Relaxed structures: amorphous SiO2/HfO2 with an oxide layer of 50% Ho and 50% Zr

Each slab has the added oxide between SiO2 below and HfO2 above. Learned potentials melted, quenched and relaxed it. DFT then relaxed only its middle, for up to 12 steps.

A slab (Hf24Ho4O110Si24Zr4), relaxed in r2SCAN:
166
Lattice="10.5 0 0 0 10.5 0 0 0 29" pbc="T T F"
O 7.487 4.775 5.049
O 4.785 4.361 5.158
O 6.222 2.207 5.321
O 2.153 3.563 5.518
O 9.976 4.324 5.482
O 9.567 6.902 5.514
Si 6.265 3.812 5.607
O 1.538 8.068 5.734
O 0.274 1.742 5.808
Si 8.825 5.439 5.812
O 9.984 9.557 5.903
O 6.051 10.086 5.881
O 8.296 1.01 5.974
Si 3.409 4.463 6.041
Si 0.625 3.317 6.052
O 2.889 5.972 6.063
O 4.306 8.141 6.138
Si 6.728 1.001 6.305
Si 10.488 8.053 6.252
Si 9.77 0.587 6.395
Si 2.859 7.511 6.502
Si 5.507 8.925 6.884
O 6.395 3.799 7.228
O 8.242 5.737 7.298
O 6.797 7.999 7.322
O 0.604 3.731 7.606
O 3.838 4.085 7.575
O 6.477 1.127 7.933
O 0.049 7.833 7.904
O 9.853 0.628 8.002
Si 7.15 6.618 8.115
O 2.609 7.785 8.086
Si 5.287 4.387 8.237
O 4.895 9.647 8.202
O 5.663 5.964 8.303
Si 5.28 0.526 8.901
O 3.89 1.364 8.886
Si 1.124 4.045 9.113
O 1.97 5.423 9.127
O 8.227 7.196 9.3
Si 9.727 7.884 9.318
Si 1.989 7.016 9.441
Si 10.294 0.355 9.518
O 1.437 0.342 9.604
O 5.369 3.804 9.702
O 2.044 2.896 9.817
Si 2.633 1.406 9.918
O 9.626 9.413 9.902
O 10.274 4.125 9.971
O 0.486 7.242 10.144
O 7.856 3.354 10.341
O 5.585 0.186 10.49
O 9.738 1.525 10.465
O 2.994 7.398 10.659
Si 9.388 3.084 10.845
Si 6.485 3.989 10.861
O 6.678 5.562 11.258
O 3.267 0.977 11.389
Si 4.568 0.081 11.771
O 5.826 3.133 12.03
Si 2.941 7.852 12.229
O 4.163 9.061 12.329
O 9.643 3.337 12.358
Si 7.215 6.345 12.579
O 8.82 6.341 12.749
O 1.566 8.505 12.685
O 6.618 7.855 12.804
O 5.371 0.474 13.172
O 3.384 6.628 13.217
Ho 10.31 7.755 13.579
Zr 5.792 2.505 13.848
O 6.591 5.41 13.809
Ho 9.59 4.298 14.19
Hf 5.694 8.996 14.166
O 7.653 2.808 14.312
O 0.739 6.041 14.325
Zr 2.523 5.142 14.406
O 1.298 3.567 14.537
O 4.222 3.688 14.537
O 7.098 9.979 15.222
Si 6.914 5.814 15.357
O 9.632 8.678 15.419
O 6.48 7.446 15.523
O 4.219 8.895 15.525
O 8.482 5.724 15.679
O 5.792 1.984 15.949
Ho 8.018 1.58 16.026
O 9.76 2.841 16
O 2.622 4.906 16.448
O 5.951 4.985 16.362
Hf 8.03 8.508 16.392
Hf 1.111 3.162 16.54
Zr 4.458 3.349 16.541
O 2.812 2.061 16.575
Si 3.715 8.843 17.043
O 2.292 9.549 17.379
O 3.928 7.382 17.808
O 7.659 9.771 18.025
O 7.579 1.987 18.122
O 8.16 7.252 18.082
O 4.667 9.745 18.123
O 0.9 1.77 18.176
O 0.765 4.432 18.217
Hf 2.654 0.866 18.348
O 4.533 1.869 18.338
O 0.868 7.048 18.339
O 4.338 4.518 18.35
O 8.062 4.626 18.458
Zr 2.54 5.814 18.546
Ho 6.242 5.777 18.456
Hf 6.194 0.698 18.724
Hf 9.653 5.857 18.714
Hf 7.936 3.147 19.844
O 6.094 7.472 19.791
Hf 8.002 8.598 19.775
Hf 0.759 3.045 19.892
Hf 4.427 3.227 19.949
Hf 0.884 8.459 19.897
Hf 4.377 8.481 19.869
O 2.647 2.1 20.03
O 2.74 7.293 20.074
O 2.582 9.882 20.115
O 6.17 2.048 20.243
O 9.579 2.11 20.154
O 2.613 4.648 20.244
O 9.605 7.263 20.161
O 9.76 9.72 20.182
O 6.108 4.594 20.299
O 9.789 4.642 20.332
O 6.21 9.91 20.305
O 0.916 3.485 21.956
O 4.418 3.481 21.955
O 7.913 3.483 21.954
O 0.92 8.734 21.961
O 4.414 8.733 21.954
O 7.915 8.732 21.957
O 4.416 6.01 22.149
O 0.916 0.762 22.153
O 4.414 0.761 22.153
O 7.915 0.759 22.151
O 0.916 6.012 22.151
O 7.916 6.011 22.151
Hf 2.666 4.898 22.437
Hf 6.165 4.898 22.438
Hf 9.665 4.899 22.439
Hf 2.664 10.147 22.442
Hf 6.163 10.148 22.439
Hf 9.665 10.149 22.442
Hf 0.915 2.235 23.541
Hf 4.415 2.235 23.542
Hf 7.914 2.236 23.539
Hf 0.917 7.484 23.543
Hf 4.416 7.484 23.539
Hf 7.916 7.484 23.542
O 2.666 3.53 23.913
O 6.165 3.532 23.915
O 9.662 3.531 23.912
O 2.669 8.78 23.919
O 6.163 8.781 23.914
O 9.665 8.78 23.917
O 2.663 1.088 23.968
O 6.165 1.089 23.964
O 9.665 1.09 23.966
O 2.667 6.337 23.964
O 6.166 6.339 23.963
O 9.667 6.339 23.965

A slab (Hf24Ho4O110Si24Zr4), relaxed in r2SCAN:
166
Lattice="10.5 0 0 0 10.5 0 0 0 29" pbc="T T F"
O 8.751 1.072 5.138
O 0.899 1.515 5.255
O 9.747 3.645 5.346
O 7.981 8.925 5.416
O 6.188 0.344 5.616
O 9.071 6.394 5.622
O 3.649 1.097 5.67
Si 9.928 2.061 5.726
Si 7.746 10.481 5.855
O 7.373 4.471 5.995
Si 8.949 4.845 6.127
Si 2.13 1.106 6.253
Si 8.864 7.868 6.297
O 10.311 8.581 6.376
Si 5.07 1.144 6.468
O 5.533 2.681 6.634
O 1.906 10.106 6.83
Si 6.373 3.944 7.145
O 9.815 1.931 7.355
O 2.064 2.247 7.387
O 8.029 0.079 7.461
O 5.334 5.141 7.486
Si 0.784 9.171 7.513
O 9.45 4.824 7.684
O 8.181 7.773 7.782
O 4.922 0.519 7.968
O 1.421 7.861 8.199
Si 9.256 0.728 8.294
O 7.304 3.575 8.439
O 10.433 10.126 8.525
O 3.167 4.187 8.635
Si 8.91 3.554 8.726
Si 2.384 2.801 8.85
Si 4.35 5.271 8.754
O 3.718 6.763 8.834
Si 4.08 0.264 9.316
Si 2.653 7.889 9.309
O 3.148 9.437 9.261
O 8.972 1.952 9.386
Si 8.173 8.204 9.406
O 3.233 1.626 9.617
O 1.001 2.958 9.646
O 7.93 9.866 9.698
O 5.173 4.886 10.12
O 9.515 7.746 10.105
O 9.329 4.226 10.203
O 6.882 7.584 10.244
O 5.263 10.484 10.333
Si 6.826 0.076 10.728
Si 0.187 3.513 10.913
O 2.195 7.472 10.864
O 7.076 1.549 11.134
O 4.562 8.112 11.249
O 1.103 4.657 11.575
Si 6.126 8.175 11.584
Si 5.037 4.753 11.743
Ho 7.866 3.236 11.801
Ho 10.484 7.538 11.967
O 6.849 9.563 11.991
O 10.063 2.582 12.06
Si 3.392 7.356 12.101
O 3.905 5.795 12.214
O 4.885 3.288 12.325
O 6.624 5.101 12.305
O 0.849 9.281 12.58
O 6.236 7.443 13.017
O 2.708 0.681 13.243
Si 1.252 4.81 13.216
O 8.772 6.541 13.182
O 1.447 6.405 13.271
Si 7.207 6.246 13.386
O 3.251 8.065 13.516
Si 1.499 10.245 13.681
O 7.979 2.729 13.833
O 10.236 4.539 13.818
Ho 3.933 2.182 13.934
O 2.225 3.745 13.915
O 0.182 0.637 14.175
Zr 10.035 2.518 14.358
O 7.06 5.889 14.955
Zr 2.044 7.449 15.106
O 10.323 7.815 15.12
O 5.761 1.077 15.243
O 1.747 9.527 15.166
O 3.57 5.741 15.325
Zr 9.529 5.99 15.327
Hf 7.257 2.433 15.658
O 0.966 5.648 15.727
O 9 1.45 15.908
O 3.554 2.721 16.014
O 0.785 2.866 15.979
O 8.879 3.927 16.105
O 5.275 8.019 16.069
Ho 10.144 9.926 16.061
Hf 2.308 4.29 16.325
Zr 5.311 5.999 16.253
O 5.962 3.803 16.369
O 8.003 9.133 16.517
Hf 5.876 9.821 16.539
O 2.361 7.49 17.129
O 4.307 0.343 17.511
Hf 4.869 2.369 17.493
Hf 9.949 2.86 17.493
O 9.464 6.529 17.457
O 6.815 1.348 17.631
O 3.776 5.013 17.716
O 10.461 0.919 17.798
O 6.72 6.299 17.877
O 0.905 4.227 18.142
Hf 7.987 7.928 18.137
O 0.412 8.85 18.264
O 6.283 9.176 18.448
Si 1.815 8.002 18.529
O 3.38 2.57 18.856
O 8.838 4.089 18.936
O 5.687 3.609 19.149
Hf 10.241 5.604 19.081
O 2.814 9.031 19.248
Hf 7.069 0.295 19.414
Hf 3.393 0.408 19.386
Hf 7.019 5.084 19.452
O 8.594 9.322 19.458
Hf 10.351 10.444 19.484
Hf 3.92 4.477 19.576
O 1.463 6.744 19.609
O 8.779 1.298 19.924
O 8.551 6.568 19.901
O 1.574 1.013 19.985
O 5.247 1.017 19.984
O 5.197 6.016 20.005
O 3.437 5.241 21.57
O 6.938 5.242 21.568
O 10.445 5.248 21.573
O 3.439 10.493 21.566
O 6.943 10.491 21.567
O 10.438 10.498 21.568
O 3.44 2.519 21.763
O 6.942 2.518 21.762
O 10.44 2.526 21.759
O 3.44 7.768 21.765
O 6.942 7.768 21.763
O 10.442 7.774 21.762
Hf 1.688 1.407 22.048
Hf 5.19 1.405 22.05
Hf 8.692 1.406 22.052
Hf 1.69 6.655 22.057
Hf 5.19 6.655 22.054
Hf 8.692 6.657 22.052
Hf 3.439 3.99 23.154
Hf 6.941 3.99 23.152
Hf 10.441 3.992 23.154
Hf 3.441 9.241 23.151
Hf 6.942 9.241 23.151
Hf 10.441 9.244 23.152
O 1.689 0.036 23.521
O 5.19 0.034 23.523
O 8.689 0.034 23.527
O 1.691 5.285 23.533
O 5.189 5.283 23.526
O 8.688 5.284 23.524
O 1.688 2.842 23.578
O 5.191 2.842 23.576
O 8.692 2.842 23.58
O 1.691 8.095 23.581
O 5.191 8.093 23.577
O 8.692 8.093 23.579

A slab (Hf24Ho4O110Si24Zr4), relaxed in r2SCAN:
166
Lattice="10.5 0 0 0 10.5 0 0 0 30" pbc="T T F"
O 8.5 3.417 5.312
O 6.526 1.433 5.83
Si 7.221 2.867 6.232
O 3.839 0.305 6.4
O 5.876 3.805 6.444
Si 9.366 3.855 6.702
Si 5.399 0.698 6.797
O 0.466 3.497 6.921
O 9.153 5.465 6.854
O 6.089 9.77 7.064
O 1.533 9.385 7.251
Si 2.679 0.043 7.548
O 3.312 3.668 7.545
O 8.234 2.994 7.584
O 7.688 7.738 7.642
O 1.906 1.447 7.78
Si 1.785 3.06 7.847
Si 4.943 3.433 7.755
O 5.182 1.82 7.987
Si 8.811 6.591 7.975
O 10.291 7.312 8.167
Si 6.584 8.789 8.232
Si 1.046 8.331 8.43
O 5.672 4.279 8.935
O 2.461 7.602 8.873
O 5.242 8.067 8.854
O 3.459 9.999 8.894
O 8.081 5.749 9.172
O 1.367 3.552 9.343
O 7.314 9.8 9.281
Si 3.756 8.474 9.426
O 0.505 9.265 9.644
Si 6.68 5.171 9.889
O 5.842 6.407 10.604
Si 7.676 9.807 10.846
Si 1.907 3.425 10.868
O 3.751 8.44 11.016
O 3.472 3.251 11.069
O 7.699 0.846 11.25
O 7.106 4.331 11.244
Si 0.129 8.892 11.155
O 9.077 9.182 11.346
O 0.314 7.302 11.413
O 1.504 4.88 11.456
O 6.58 8.868 11.584
O 1.138 2.201 11.753
Si 6.045 7.378 11.901
O 1.076 9.841 12.132
Si 0.702 5.981 12.265
O 3.184 0.777 12.544
Si 1.583 0.882 12.599
Si 7.71 1.558 12.702
O 8.996 2.584 12.743
O 6.292 2.273 12.846
Si 6.789 4.836 12.773
O 7.152 6.477 12.763
Ho 4.324 2.814 12.921
O 9.96 5.181 12.918
Ho 3.415 9.064 12.992
O 5.032 7.616 13.151
O 5.318 4.771 13.416
O 1.676 6.636 13.383
Si 9.286 3.897 13.642
O 7.918 0.432 13.842
O 7.777 4.402 14.017
O 1.167 0.852 14.2
O 4.008 10.449 14.844
Si 2.119 6.515 14.937
O 10.11 3.489 14.962
Ho 6.071 6.794 14.951
O 3.07 7.856 14.988
O 2.973 5.12 15.092
O 8.106 7.601 15.334
Zr 7.727 9.598 15.292
O 10.094 9.551 15.317
O 3.469 2.498 15.405
O 5.838 8.924 15.541
Si 0.777 0.102 15.594
O 5.972 1.835 15.714
Si 4.486 1.194 15.758
O 0.921 6.605 15.973
Si 3.197 3.946 16.21
Hf 3.971 8.919 16.467
O 1.884 9.75 16.54
Ho 9.844 7.816 16.679
O 0.527 1.221 16.78
Zr 10.146 3.14 16.879
O 4.675 4.228 16.901
O 4.816 7.029 16.861
O 8.356 4.463 17.014
Hf 6.834 2.999 17.134
O 1.798 3.919 17.092
O 8.232 9.795 17.146
O 4.361 0.436 17.197
O 8.54 1.959 17.534
Hf 4.854 5.799 18.43
O 6.117 1.809 18.594
O 10.136 6.548 18.608
O 2.879 6.7 18.569
O 6.875 6.789 18.588
O 3.388 9.22 18.634
O 10.26 9.18 18.59
Zr 1.505 10.447 18.577
O 10.217 3.994 18.827
O 6.524 4.273 18.819
Hf 8.589 0.11 18.918
Zr 8.342 5.425 19.008
O 3.337 4.38 19.124
Hf 1.501 5.278 19.062
O 6.624 9.707 19.14
Hf 4.848 0.248 19.258
O 2.841 1.301 19.299
O 0.033 1.121 19.438
O 4.925 6.882 20.209
O 8.216 1.636 20.335
Hf 3.131 7.924 20.275
Hf 10.197 7.934 20.296
Hf 6.689 8.033 20.271
Hf 9.958 2.74 20.411
Hf 6.536 2.846 20.366
Hf 3.336 2.911 20.433
O 1.374 6.668 20.588
O 8.443 6.857 20.551
O 1.478 9.314 20.592
O 1.392 3.802 20.744
O 8.379 4.139 20.744
O 8.606 9.373 20.7
O 4.942 1.574 20.769
O 4.782 9.322 20.831
O 4.978 4.089 20.929
O 3.17 2.918 22.468
O 6.666 2.922 22.471
O 10.172 2.925 22.466
O 3.171 8.169 22.459
O 6.671 8.173 22.463
O 10.171 8.175 22.467
O 3.172 0.196 22.661
O 6.673 0.201 22.656
O 10.172 0.201 22.653
O 3.171 5.444 22.655
O 6.672 5.448 22.658
O 10.17 5.452 22.664
Hf 1.418 4.333 22.95
Hf 4.921 4.329 22.949
Hf 1.421 9.583 22.945
Hf 4.923 9.583 22.945
Hf 8.422 9.584 22.946
Hf 8.422 4.335 22.951
Hf 10.173 1.668 24.048
Hf 3.172 6.917 24.043
Hf 6.672 6.92 24.046
Hf 3.172 1.667 24.052
Hf 6.672 1.666 24.051
Hf 10.172 6.922 24.052
O 1.418 2.96 24.424
O 4.917 2.962 24.428
O 8.424 2.96 24.422
O 1.424 8.212 24.418
O 4.921 8.212 24.417
O 8.421 8.214 24.419
O 1.42 0.518 24.474
O 4.925 0.52 24.473
O 8.423 0.519 24.474
O 1.424 5.771 24.475
O 4.921 5.771 24.469
O 8.419 5.772 24.48

A slab (Hf24Ho4O110Si24Zr4), relaxed in r2SCAN:
166
Lattice="10.5 0 0 0 10.5 0 0 0 29" pbc="T T F"
O 1.021 2.878 5.285
O 8.848 3.365 5.265
O 9.662 0.844 5.415
O 8.934 8.699 5.412
O 3.728 3.622 5.45
O 1.872 5.429 5.472
O 8.555 5.945 5.495
O 6.349 4.383 5.747
O 5.6 1.878 5.753
Si 10.038 2.383 5.805
Si 2.183 3.877 5.88
Si 7.954 4.515 6.011
O 3.03 7.819 6.099
Si 8.817 10.15 6.147
Si 5.149 3.364 6.199
Si 9.135 7.288 6.214
O 4.617 9.996 6.267
O 7.244 10.468 6.264
Si 1.817 6.752 6.427
O 0.26 7.228 6.391
Si 5.798 0.552 6.644
Si 4.233 8.568 6.934
O 5.679 7.827 7.129
O 10.024 2.492 7.433
O 2.139 3.711 7.501
O 8.171 4.303 7.626
O 8.223 7.359 7.573
O 9.385 9.998 7.648
O 4.959 3.397 7.826
O 2.187 6.271 7.938
O 5.723 0.973 8.226
Si 6.803 7.678 8.298
Si 9.48 3.697 8.375
O 3.749 8.803 8.448
O 1.15 9.013 8.446
O 0.044 4.913 8.477
Si 1.66 4.864 8.534
Si 10.202 9.527 8.93
Si 5.046 2.245 8.985
O 3.506 1.841 9.329
O 6.462 6.344 9.259
Si 2.47 8.91 9.409
O 9.579 8.22 9.678
O 6.844 8.631 9.66
O 8.986 3.135 9.787
O 10.077 0.189 10.025
O 2.268 4.55 9.999
O 2.314 10.23 10.332
O 5.724 2.52 10.455
O 2.718 7.762 10.514
Si 6.785 7.221 10.593
Si 3.061 1.074 10.676
O 0.394 6.516 11.111
Si 9.671 7.545 11.135
Si 9.233 3.449 11.331
Si 1.784 3.709 11.323
O 8.184 6.902 11.329
O 2.088 2.14 11.474
O 0.233 4.045 11.477
O 4.299 0.708 11.622
Ho 8.915 0.098 11.8
O 5.689 7.162 11.768
Si 5.616 1.652 11.91
Zr 2.186 6.517 11.901
O 8.006 4.275 11.962
O 6.907 0.761 12.17
O 9.399 2.151 12.246
O 9.832 8.632 12.332
O 2.653 4.515 12.438
O 5.192 2.474 13.277
Si 5.712 6.888 13.372
O 1.263 7.002 13.543
Si 7.813 4.59 13.559
O 4.047 6.827 13.607
O 6.429 5.457 13.723
O 9.878 0.319 13.89
O 9.148 5.349 14.023
Ho 3.242 3.098 14.22
Zr 9.946 2.244 14.272
O 6.346 8.068 14.256
Ho 0.375 8.89 14.341
O 7.858 3.164 14.408
O 0.951 3.606 14.409
O 2.443 1.212 14.704
Zr 0.426 5.556 14.972
Si 3.261 7.225 15.031
O 2.595 8.727 14.98
Ho 6.302 1.827 15.452
O 2.405 5.959 15.534
O 4.846 0.005 15.75
O 10.081 7.415 15.778
O 4.529 3.082 16.022
Zr 6.159 9.005 16.045
O 7.627 10.446 16.006
O 4.506 7.354 16.119
Hf 2.742 0.036 16.166
O 9.692 2.105 16.232
O 0.649 10.197 16.197
O 10.241 4.977 16.782
Hf 9.45 0.113 17.073
O 7.632 8.086 17.371
O 7.464 2.246 17.465
Hf 9.354 6.863 17.565
O 2.396 1.64 17.651
O 7.997 5.176 17.744
Hf 9.252 3.403 17.771
O 2.529 8.692 17.788
Hf 4.004 3.033 17.951
O 3.252 5.193 18.01
O 5.297 8.923 18.04
Hf 3.995 7.266 18.092
O 5.008 1.362 18.335
O 9.993 8.946 18.269
O 9.971 1.331 18.568
O 0.42 6.617 18.855
O 0.387 3.679 18.999
O 5.588 3.718 19.067
Hf 6.673 1.806 19.211
O 5.62 6.726 19.214
Hf 6.87 8.501 19.195
Hf 1.279 1.757 19.344
Hf 1.751 5.152 19.308
Hf 1.218 8.584 19.267
Hf 6.901 5.174 19.382
O 7.506 10.417 19.572
O 2.779 3.29 19.737
O 8.134 3.412 19.712
O 8.182 6.935 19.704
O 2.74 7.025 19.774
O 1.854 10.409 19.835
O 4.622 1.675 21.342
O 9.869 1.672 21.323
O 4.62 5.173 21.342
O 9.87 5.167 21.327
O 4.623 8.669 21.341
O 9.87 8.673 21.325
O 2.094 1.671 21.53
O 7.341 1.668 21.526
O 2.096 5.167 21.532
O 7.341 5.17 21.52
O 2.097 8.672 21.531
O 7.342 8.668 21.517
Hf 3.212 3.419 21.828
Hf 8.459 3.419 21.805
Hf 3.213 6.92 21.825
Hf 8.46 6.919 21.805
Hf 3.211 10.422 21.824
Hf 8.458 10.418 21.804
Hf 0.618 1.669 22.913
Hf 5.877 1.667 22.924
Hf 0.622 5.166 22.915
Hf 5.878 5.168 22.921
Hf 0.621 8.67 22.912
Hf 5.879 8.666 22.919
O 1.769 3.416 23.349
O 4.583 3.423 23.301
O 7.026 3.42 23.337
O 9.827 3.418 23.28
O 1.768 6.919 23.341
O 4.582 6.92 23.301
O 7.026 6.919 23.335
O 9.828 6.92 23.279
O 1.767 10.419 23.345
O 4.581 10.422 23.296
O 7.025 10.413 23.338
O 9.826 10.425 23.278

A slab (Hf24Ho4O110Si24Zr4), relaxed in r2SCAN:
166
Lattice="10.5 0 0 0 10.5 0 0 0 29" pbc="T T F"
O 0.058 4.29 5.135
O 0.013 8.662 5.127
O 9.067 2.102 5.243
O 8.322 10.027 5.206
O 1.52 6.485 5.378
O 8.272 7.332 5.401
O 6.614 1.457 5.524
O 2.605 4.09 5.5
O 2.578 8.879 5.466
O 8.034 4.657 5.597
Si 9.26 3.594 5.804
Si 9.034 8.709 5.776
Si 8.101 0.973 5.879
Si 1.323 4.971 5.874
Si 1.286 8.006 5.855
O 4.821 10.1 5.89
O 4.25 2.17 5.984
O 4.728 7.453 6.021
O 4.949 4.838 6.322
Si 3.943 8.838 6.317
Si 5.319 1.043 6.38
Si 3.852 3.66 6.412
Si 8.076 6.075 6.404
Si 5.199 6.271 7.027
O 6.773 6.34 7.288
O 9.481 3.463 7.421
O 9.126 8.83 7.401
O 8.233 0.871 7.502
O 1.112 4.947 7.502
O 9.29 6.03 7.485
O 1.049 8.034 7.468
O 3.565 8.89 7.896
O 5.707 0.946 7.97
O 3.523 3.583 7.972
Si 10.117 4.784 8.125
Si 10.39 8.672 8.403
O 4.507 6.543 8.474
Si 7.152 0.854 8.721
O 1.491 1.993 8.749
O 0.2 10.204 8.905
Si 3.851 7.842 9.143
O 7.242 2.434 9.194
Si 2.672 3.039 9.216
Si 0.537 1.063 9.684
O 9.958 4.638 9.697
O 10.154 7.82 9.752
O 2.116 4.393 9.924
O 2.603 7.15 9.95
O 7.339 10.459 10.022
O 9.798 2.018 10.147
O 4.803 8.537 10.236
O 3.467 2.168 10.392
Si 6.644 3.125 10.494
O 5.432 4.115 10.454
Si 9.567 3.496 10.782
Si 2.228 5.79 10.755
O 1.365 0.742 11.037
O 7.988 3.815 11.2
Si 10.155 7.344 11.31
Si 2.856 1.103 11.537
O 6.194 1.888 11.532
O 0.809 6.168 11.478
Si 7.086 0.456 11.604
O 8.751 6.673 11.699
Si 4.772 9.056 11.79
O 3.61 10.204 11.751
O 3.049 5.318 12.06
O 10.226 3.713 12.224
O 6.146 9.8 12.198
Ho 4.445 3.69 12.297
O 0.148 8.511 12.327
O 8.4 0.736 12.411
O 4.635 7.811 12.805
O 2.947 2.056 12.851
O 6.059 4.986 13.016
Zr 8.115 5.322 13.047
Ho 1.264 4.84 13.584
O 0.727 0.218 13.72
Ho 9.545 1.913 13.779
Si 0.675 9.078 13.76
O 9.886 5.801 14.059
Zr 5.213 6.441 14.169
O 2.042 8.43 14.342
O 0.887 2.971 14.44
O 8.146 3.612 14.408
O 3.609 4.806 14.517
O 7.392 6.641 14.515
O 3.716 0.254 14.721
Hf 2.113 1.385 14.82
O 10.032 8.707 14.92
O 9.189 1.068 15.716
Zr 9.36 6.829 15.706
O 4.853 7.786 15.687
Hf 3.322 9.178 15.794
O 5.571 2.628 16.005
O 5.79 5.206 15.998
Hf 7.263 3.766 16.139
O 1.504 0.046 16.287
Hf 4.05 4.04 16.323
O 2.636 2.583 16.449
O 0.661 6.402 16.42
Zr 10.012 10.076 16.561
O 8.323 5.365 17.026
O 8.433 8.267 16.976
Ho 6.355 7.057 17.215
O 4.521 10.332 17.23
O 3.288 5.395 17.587
O 7.532 2.363 17.662
O 2.803 8.439 17.677
Hf 5.647 1.382 17.778
Hf 1.384 7.069 18.125
O 0.346 8.809 18.217
O 0.212 2.312 18.263
Hf 2.22 2.129 18.439
O 4.369 2.674 18.366
O 8.911 10.472 18.391
O 6.112 5.18 18.665
O 4.855 7.501 18.873
Hf 8.976 1.87 19.005
O 9.998 6.615 19.019
Hf 9.038 8.496 19.077
Hf 4.111 9.406 19.082
Hf 8.252 5.48 19.179
O 7.456 7.295 19.152
Hf 4.249 5.666 19.307
O 5.828 0.112 19.443
O 2.554 0.425 19.459
O 2.391 3.613 19.716
O 2.38 6.557 19.923
O 7.908 3.586 19.98
O 8.435 1.087 20.789
O 0.489 1.597 20.942
O 3.435 9.167 20.999
O 0.262 4.911 21.161
O 8.493 5.955 21.154
O 8.665 8.786 21.21
O 5.076 5.17 21.271
O 5.981 8.544 21.352
Hf 1.584 3.338 21.516
Hf 6.568 3.651 21.537
Hf 7.01 10.39 21.619
Hf 1.869 10.493 21.552
O 5.873 1.729 21.692
Hf 1.476 6.6 21.773
O 1.018 8.569 21.888
O 2.897 1.889 22.043
Hf 7.147 7.073 22.299
Hf 9.567 1.574 22.462
O 2.512 4.795 22.522
O 8.201 3.07 22.584
Hf 9.356 4.882 22.679
Hf 4.355 8.709 22.755
Hf 9.74 8.853 22.921
O 7.078 5.145 22.986
O 3.059 7.123 22.981
O 8.39 0.031 23.128
O 0.388 0.125 23.072
Hf 4.482 1.48 23.125
O 0.164 3.263 23.105
Hf 4.366 5.383 23.085
O 10.439 6.542 23.165
O 5.674 10.29 23.245
O 3.161 10.272 23.285
O 5.444 7.095 23.518
O 4.813 3.43 23.6
O 8.206 7.831 23.692
